Relaxed structures from a DFT study of interstitial H in Si2N2O (Cmc21)

They can include metastable forms, forms that only their symmetry keeps from distorting, and reference structures, such as a clean host or a free molecule. Many lattices were held, and may come from another functional. Learned potentials proposed many of the starting structures, and made any amorphous part.

A supercell with the defect (1 H, 32 N, 16 O and 32 Si atoms, charge -1), relaxed in r2SCAN:
81
Lattice="8.8847 5.501 0 4.4423 -8.2515 4.8559 4.4423 2.7505 -9.7118" pbc="T T T"
Si 7.313 -0.822 -7.282
Si 6.003 1.926 -7.275
Si 11.749 1.894 -7.282
Si 10.45 4.666 -7.291
O 4.433 1.594 -7.018
O 8.881 4.332 -7.031
N 10.826 0.646 -6.54
N 6.927 0.684 -6.517
N 6.384 3.43 -6.51
N 11.37 3.412 -6.544
N 15.251 3.446 -6.533
N 10.811 6.179 -6.547
Si 11.771 -1.966 -4.934
Si 5.988 -1.92 -4.859
Si 10.45 0.792 -4.869
Si 11.718 3.565 -4.867
Si 10.454 6.335 -4.866
Si 7.291 0.83 -4.84
Si 16.201 0.839 -4.84
Si 6.004 3.586 -4.834
O 8.878 -4.329 -4.552
O 13.333 -1.573 -4.613
O 8.873 1.135 -4.608
O 13.296 3.876 -4.634
N 6.37 -3.425 -4.103
N 11.395 -3.446 -4.097
N 6.916 -0.683 -4.097
N 10.833 -0.716 -4.124
N 15.823 -0.668 -4.087
N 11.368 2.047 -4.111
N 6.363 2.072 -4.063
N 10.748 4.785 -4.146
H 3.753 0.372 -3.1
Si 10.458 -0.849 -2.454
Si 3.101 1.624 -2.523
Si 6.008 -3.576 -2.426
Si 11.752 -3.584 -2.431
Si 7.309 -0.832 -2.428
Si 16.188 -0.82 -2.418
Si 11.748 1.91 -2.439
Si 6.079 1.978 -2.358
Si 10.49 4.685 -2.437
O 8.883 -1.183 -2.205
O 13.321 1.578 -2.188
O 8.923 4.352 -2.189
O 4.567 1.936 -1.812
N 6.946 -4.804 -1.677
N 6.37 -2.063 -1.671
N 11.378 -2.077 -1.673
N 6.985 0.682 -1.669
N 10.818 0.667 -1.683
N 11.393 3.419 -1.683
N 1.912 0.669 -1.644
N 6.523 3.469 -1.631
Si 7.299 -4.679 0.011
Si 2.862 -1.915 -0.005
Si 6.003 -1.93 0.008
Si 11.755 -1.921 -0.005
Si 1.562 0.835 0
Si 7.321 0.821 0.012
Si 10.461 0.824 -0.004
Si 6.019 3.588 0.001
O 8.877 -4.32 0.247
O 4.433 -1.575 0.249
O 13.32 -1.571 0.228
O 8.893 1.154 0.266
N 6.935 -6.177 0.717
N 6.363 -3.437 0.749
N 11.393 -3.426 0.765
N 1.925 -0.688 0.764
N 6.948 -0.694 0.753
N 10.824 -0.684 0.754
N 6.392 2.067 0.754
N 11.387 2.069 0.75
Si 6.035 -3.662 2.434
Si 11.811 -3.543 2.436
Si 10.458 -0.822 2.431
O 4.433 -3.905 2.676
O 8.888 -1.17 2.677
N 6.939 -4.909 3.136
N 11.416 -2.037 3.187

A supercell with the defect (1 H, 32 N, 16 O and 32 Si atoms, charge -1), relaxed in HSE06:
81
Lattice="8.8847 5.501 0 4.4423 -8.2515 4.8559 4.4423 2.7505 -9.7118" pbc="T T T"
Si 7.312 -0.82 -7.281
Si 6.006 1.927 -7.274
Si 11.747 1.896 -7.281
Si 10.452 4.668 -7.289
O 4.434 1.611 -7.031
O 8.88 4.351 -7.043
N 10.839 0.642 -6.534
N 6.917 0.681 -6.512
N 6.396 3.426 -6.506
N 11.36 3.408 -6.539
N 15.263 3.443 -6.528
N 10.824 6.175 -6.542
Si 11.768 -1.969 -4.932
Si 5.99 -1.921 -4.857
Si 10.454 0.789 -4.868
Si 11.717 3.563 -4.865
Si 10.456 6.332 -4.865
Si 7.292 0.827 -4.838
Si 16.197 0.836 -4.837
Si 6.008 3.583 -4.834
O 8.876 -4.349 -4.558
O 13.333 -1.591 -4.621
O 8.876 1.116 -4.618
O 13.297 3.862 -4.642
N 6.38 -3.421 -4.098
N 11.382 -3.442 -4.091
N 6.907 -0.68 -4.092
N 10.845 -0.713 -4.12
N 15.81 -0.666 -4.082
N 11.358 2.05 -4.106
N 6.378 2.075 -4.06
N 10.758 4.787 -4.141
H 3.74 0.377 -3.101
Si 10.461 -0.846 -2.453
Si 3.093 1.63 -2.522
Si 6.01 -3.574 -2.425
Si 11.75 -3.582 -2.429
Si 7.307 -0.83 -2.426
Si 16.186 -0.819 -2.417
Si 11.746 1.913 -2.437
Si 6.082 1.98 -2.359
Si 10.493 4.69 -2.435
O 8.883 -1.164 -2.216
O 13.321 1.597 -2.198
O 8.922 4.373 -2.201
O 4.565 1.954 -1.837
N 6.935 -4.808 -1.673
N 6.383 -2.067 -1.666
N 11.366 -2.08 -1.667
N 6.973 0.678 -1.664
N 10.83 0.664 -1.678
N 11.382 3.417 -1.678
N 1.919 0.668 -1.636
N 6.536 3.464 -1.625
Si 7.298 -4.682 0.012
Si 2.86 -1.917 -0.003
Si 6.006 -1.932 0.009
Si 11.753 -1.923 -0.002
Si 1.562 0.833 0.004
Si 7.319 0.819 0.013
Si 10.463 0.822 -0.003
Si 6.02 3.585 0.002
O 8.879 -4.341 0.236
O 4.434 -1.595 0.239
O 13.32 -1.591 0.217
O 8.893 1.136 0.255
N 6.922 -6.173 0.722
N 6.377 -3.434 0.754
N 11.38 -3.422 0.771
N 1.938 -0.685 0.77
N 6.936 -0.69 0.758
N 10.836 -0.679 0.76
N 6.402 2.069 0.759
N 11.375 2.073 0.755
Si 6.038 -3.66 2.436
Si 11.808 -3.542 2.438
Si 10.461 -0.819 2.432
O 4.434 -3.888 2.663
O 8.888 -1.151 2.665
N 6.928 -4.914 3.141
N 11.404 -2.041 3.193

A supercell with the defect (1 H, 32 N, 16 O and 32 Si atoms, charge -1), relaxed in PBEsol:
81
Lattice="8.8847 5.501 0 4.4423 -8.2515 4.8559 4.4423 2.7505 -9.7118" pbc="T T T"
Si 7.318 -0.826 -7.286
Si 5.997 1.92 -7.278
Si 11.757 1.886 -7.286
Si 10.445 4.66 -7.294
O 4.432 1.556 -7.001
O 8.881 4.293 -7.014
N 11.389 3.413 -6.554
N 10.792 6.183 -6.556
N 10.813 0.644 -6.55
N 6.943 0.687 -6.525
N 6.367 3.431 -6.517
N 15.233 3.449 -6.544
Si 11.776 -1.964 -4.941
Si 5.983 -1.914 -4.864
Si 10.445 0.796 -4.874
Si 11.722 3.571 -4.871
Si 10.452 6.344 -4.869
Si 7.293 0.836 -4.841
Si 16.204 0.843 -4.842
Si 6 3.591 -4.835
O 13.329 -1.538 -4.595
O 8.873 1.171 -4.589
O 13.295 3.916 -4.613
O 8.873 -4.295 -4.515
N 10.731 4.785 -4.157
N 6.348 -3.428 -4.114
N 11.408 -3.448 -4.104
N 6.934 -0.687 -4.106
N 10.816 -0.722 -4.138
N 15.836 -0.673 -4.098
N 11.384 2.045 -4.121
N 6.336 2.065 -4.07
H 3.735 0.349 -3.089
Si 10.456 -0.855 -2.46
Si 3.094 1.629 -2.514
Si 6.003 -3.582 -2.431
Si 11.757 -3.591 -2.432
Si 7.315 -0.838 -2.431
Si 16.191 -0.826 -2.422
Si 11.754 1.906 -2.443
Si 6.065 1.969 -2.357
Si 10.495 4.688 -2.442
O 8.885 -1.221 -2.188
O 13.322 1.538 -2.17
O 8.932 4.308 -2.172
O 4.562 1.903 -1.761
N 6.966 -4.799 -1.688
N 6.351 -2.059 -1.681
N 11.399 -2.073 -1.682
N 1.878 0.684 -1.651
N 7.005 0.685 -1.679
N 10.801 0.67 -1.694
N 11.419 3.427 -1.693
N 6.504 3.474 -1.646
Si 7.306 -4.67 0.006
Si 2.869 -1.907 -0.008
Si 5.998 -1.922 0.005
Si 11.764 -1.915 -0.008
Si 1.549 0.842 0.002
Si 7.329 0.828 0.008
Si 10.458 0.83 -0.009
Si 6.01 3.591 -0.006
O 8.878 -4.278 0.269
O 4.434 -1.534 0.273
O 13.323 -1.532 0.251
O 8.895 1.191 0.287
N 6.954 -6.175 0.71
N 6.344 -3.439 0.739
N 6.97 -0.698 0.743
N 10.808 -0.687 0.744
N 6.377 2.065 0.745
N 11.408 2.067 0.739
N 11.415 -3.43 0.755
N 1.907 -0.69 0.755
Si 6.032 -3.669 2.429
Si 11.826 -3.55 2.431
Si 10.457 -0.829 2.427
O 4.434 -3.941 2.698
O 8.892 -1.208 2.697
N 6.957 -4.918 3.119
N 11.442 -2.033 3.177

A supercell with the defect (1 H, 32 N, 16 O and 32 Si atoms, charge -1), relaxed in RPBE:
81
Lattice="8.8847 5.501 0 4.4423 -8.2515 4.8559 4.4423 2.7505 -9.7118" pbc="T T T"
Si 7.325 -0.834 -7.286
Si 5.991 1.912 -7.279
Si 11.765 1.878 -7.287
Si 10.44 4.652 -7.298
O 4.431 1.507 -6.986
O 8.881 4.241 -7.005
N 10.789 0.65 -6.558
N 11.413 3.417 -6.563
N 15.21 3.454 -6.554
N 10.765 6.189 -6.567
N 6.968 0.692 -6.533
N 6.342 3.436 -6.524
Si 11.779 -1.956 -4.943
Si 5.977 -1.905 -4.867
Si 10.44 0.807 -4.875
Si 11.726 3.581 -4.873
Si 10.447 6.354 -4.872
Si 7.299 0.845 -4.842
Si 16.21 0.854 -4.843
Si 5.995 3.602 -4.834
O 13.328 -1.5 -4.585
O 8.874 1.221 -4.574
O 13.294 3.965 -4.604
O 8.872 -4.244 -4.496
N 10.7 4.779 -4.169
N 11.428 -3.452 -4.112
N 6.957 -0.691 -4.114
N 10.793 -0.723 -4.145
N 15.86 -0.675 -4.107
N 11.409 2.042 -4.129
N 6.312 2.062 -4.077
N 15.206 2.068 -4.123
H 3.697 0.324 -3.076
Si 10.451 -0.863 -2.46
Si 3.093 1.606 -2.517
Si 5.996 -3.589 -2.432
Si 11.762 -3.6 -2.435
Si 7.324 -0.846 -2.431
Si 16.197 -0.833 -2.423
Si 11.76 1.899 -2.443
Si 6.063 1.962 -2.357
Si 10.486 4.679 -2.444
O 8.886 -1.273 -2.171
O 13.322 1.49 -2.153
O 8.931 4.249 -2.155
N 6.992 -4.793 -1.697
N 6.326 -2.053 -1.689
N 11.427 -2.068 -1.692
N 1.84 0.691 -1.661
N 7.04 0.692 -1.688
N 10.776 0.676 -1.702
O 4.566 1.835 -1.743
N 11.445 3.433 -1.701
N 6.471 3.484 -1.659
Si 7.313 -4.66 0.006
Si 2.876 -1.896 -0.008
Si 5.993 -1.912 0.004
Si 11.772 -1.905 -0.01
Si 7.34 0.837 0.008
Si 10.455 0.84 -0.009
Si 1.541 0.851 0.002
Si 6.006 3.601 -0.007
O 8.879 -4.226 0.286
O 4.436 -1.482 0.29
O 13.324 -1.478 0.267
O 8.899 1.243 0.307
N 6.984 -6.181 0.698
N 6.317 -3.444 0.73
N 11.443 -3.433 0.745
N 1.882 -0.694 0.747
N 6.998 -0.703 0.734
N 10.783 -0.691 0.734
N 6.36 2.063 0.736
N 11.437 2.064 0.731
Si 6.027 -3.677 2.428
Si 11.834 -3.557 2.429
Si 10.454 -0.837 2.425
O 4.433 -3.992 2.716
O 8.895 -1.257 2.714
N 6.981 -4.91 3.111
N 11.472 -2.026 3.167
